Relaxed crystal structures

V2Ni9Cu (P4/mmm), relaxed in r2SCAN:
{"group": "P4/mmm", "cell": {"a": 3.513, "c": 10.486}, "sites": [["V", "2g", 0, 0, 0.326], ["Ni", "1c", 0.5, 0.5, 0], ["Ni", "2e", 0, 0.5, 0.5], ["Ni", "2h", 0.5, 0.5, 0.3355], ["Ni", "4i", 0, 0.5, 0.17], ["Cu", "1a", 0, 0, 0]]}

Ni9Si2Sb (P4/mmm), relaxed in r2SCAN:
{"group": "P4/mmm", "cell": {"a": 3.556, "c": 10.554}, "sites": [["Ni", "1a", 0, 0, 0], ["Ni", "2e", 0, 0.5, 0.5], ["Ni", "2g", 0, 0, 0.34], ["Ni", "4i", 0, 0.5, 0.1821], ["Si", "2h", 0.5, 0.5, 0.3413], ["Sb", "1c", 0.5, 0.5, 0]]}
